Relaxed structures from a DFT study of interstitial H in amorphous In-Ga oxide (In:Ga = 2:1)

They can include metastable forms and reference structures, such as a clean host or a free molecule. Learned potentials proposed many of the starting structures, and made any amorphous part.

A periodic cell (Ga24HIn48O108, charge -1), relaxed in HSE06:
181
Lattice="13.2072 0 0 0 13.2072 0 0 0 13.2072" pbc="T T T"
Ga 12.599 7.659 0.048
O 4.341 11.972 0.031
O 12.886 0.773 0.186
O 4.771 7.686 0.231
Ga 1.503 0.357 0.313
O 0.691 8.966 0.314
O 12.947 3.826 0.41
In 5.402 5.687 0.387
O 9.757 11.38 0.393
In 1.655 5.103 0.522
O 3.799 4.224 0.69
Ga 11.353 4.72 0.775
O 6.56 9.815 1.022
In 11.217 12.821 0.983
O 9.937 1.217 1.115
In 7.845 11.456 1.212
In 7.103 2.841 1.426
O 11.988 6.392 1.391
O 2.264 6.898 1.436
Ga 3.496 11.293 1.446
O 1.758 11.993 1.42
In 0.156 10.572 1.597
O 5.318 1.748 1.724
O 6.765 4.852 1.696
O 8.731 7.432 1.836
O 3.489 9.486 1.797
O 1.768 1.401 1.994
In 13.113 2.674 2.321
In 3.408 2.901 2.269
O 11.14 3.832 2.408
O 1.478 4.107 2.402
In 5.45 8.84 2.362
O 11.982 11.699 2.554
O 7.236 12.784 2.719
Ga 9.256 8.84 2.927
O 8.827 10.55 2.9
O 11.937 1.204 3.1
In 10.013 1.973 3.111
In 7.654 6.156 3.105
Ga 11.492 6.706 3.086
O 5.653 6.951 3.106
In 2.341 8.218 3.133
O 0.615 9.292 3.136
O 3.934 12.15 3.075
O 8.093 2.701 3.212
Ga 2.351 0.116 3.288
O 11.036 8.475 3.277
In 5.604 0.57 3.481
O 3.613 1.386 3.877
O 3.695 4.098 3.988
O 10.042 5.939 4.117
O 6.11 9.884 4.055
In 1.442 5.156 4.208
O 12.746 6.109 4.259
In 8.171 11.881 4.362
O 1.059 12.776 4.419
In 12.082 12.769 4.396
O 9.763 0.06 4.532
O 2.842 6.712 4.507
O 8.353 8.068 4.457
O 13.162 3.406 4.628
In 4.781 5.783 4.6
O 3.291 9.437 4.641
In 12.481 9.269 4.663
O 6.99 5.228 4.904
O 5.961 2.067 5.034
In 11.369 4.444 4.983
In 4.607 11.074 4.952
O 9.963 2.906 5.243
O 6.267 12.62 5.237
In 7.791 3.159 5.268
Ga 9.736 7.267 5.414
O 11.624 10.957 5.377
Ga 6.966 9.107 5.511
In 3.933 2.693 5.587
O 0.783 8.278 5.821
O 8.286 10.415 5.995
O 11.14 8.236 6.06
Ga 2.553 8.763 6.147
O 2.052 1.963 6.229
O 3.579 12.426 6.213
Ga 0.686 3.149 6.298
O 1.459 4.853 6.331
O 12.109 0.532 6.384
O 6.35 7.584 6.366
In 1.551 12.996 6.447
In 10 0.806 6.485
O 4.462 4.745 6.468
Ga 6.208 0.809 6.551
Ga 7.234 5.922 6.765
O 5.549 10.201 6.773
O 7.973 1.433 6.85
O 11.725 5.396 6.935
O 8.987 6.485 6.874
In 10.494 10.34 7
In 12.805 7.207 7.105
O 7.531 4.018 7.215
O 4.898 2.004 7.422
O 3.614 7.772 7.383
O 2.279 10.098 7.391
In 2.829 5.84 7.471
O 12.768 2.997 7.737
O 9.522 12.119 7.715
In 7.475 11.3 7.84
In 4.083 11.403 7.941
O 12.381 9.957 8.035
Ga 0.665 11.068 8.009
O 6.003 12.781 8.034
H 1.915 1.716 8.081
In 5.439 4.05 8.261
In 5.555 8.398 8.264
In 12.519 1.06 8.443
O 1.501 0.948 8.502
O 10.297 1.573 8.468
Ga 11.904 4.418 8.513
O 6.448 5.98 8.49
O 1.294 7.08 8.481
O 9.982 8.981 8.547
In 8.492 2.714 8.677
In 9.885 6.778 8.679
O 7.27 9.454 8.741
O 11.872 7.227 9.037
O 3.774 5.139 9.133
In 2.419 8.846 9.231
O 10.194 4.596 9.276
In 5.025 1.047 9.373
O 4.244 9.857 9.351
O 6.452 2.678 9.513
Ga 11.718 9.141 9.584
O 3.517 12.613 9.636
O 1.298 10.554 9.681
O 12.02 12.745 9.727
In 9.899 13.037 9.831
O 12.941 4.772 9.983
O 8.275 11.741 10.104
In 8.706 9.486 10.199
O 3.622 2.359 10.272
In 0.433 6.696 10.403
O 8.896 7.14 10.429
O 5.437 7.559 10.361
In 7.042 6.15 10.527
Ga 4.037 6.312 10.526
In 2.178 0.871 10.572
O 8.596 1.585 10.62
O 0.134 1.696 10.644
O 10.659 10.215 10.733
O 8.034 4.325 10.777
O 2.574 7.369 10.933
O 12.973 8.66 10.913
O 5.623 13.198 11.032
Ga 9.842 4.441 11.172
In 4.155 11.228 11.152
Ga 7.175 2.698 11.337
O 6.082 10.502 11.376
Ga 7.051 12.095 11.414
Ga 12.535 0.21 11.513
In 13.171 3.478 11.585
O 4.848 5.076 11.614
In 0.715 10.454 11.656
O 1.102 12.613 11.726
O 10.668 0.232 11.846
O 10.893 3.099 11.837
Ga 3.806 3.391 11.893
O 2.013 4.049 11.943
O 2.74 10.019 12.056
O 8.441 9.186 12.226
O 5.585 2.61 12.329
O 0.295 6.292 12.435
In 6.33 8.749 12.417
Ga 9.735 1.726 12.504
O 7.121 6.698 12.583
Ga 10.672 10.21 12.569
O 2.948 1.217 12.668
O 10.198 5.484 12.696
O 8.203 2.721 12.943
In 9.148 7.315 12.922
O 12.339 11.108 12.931
In 5.141 0.657 13.028
O 7.202 12.878 13.048
In 2.752 8.254 13.108
O 10.953 8.455 13.128
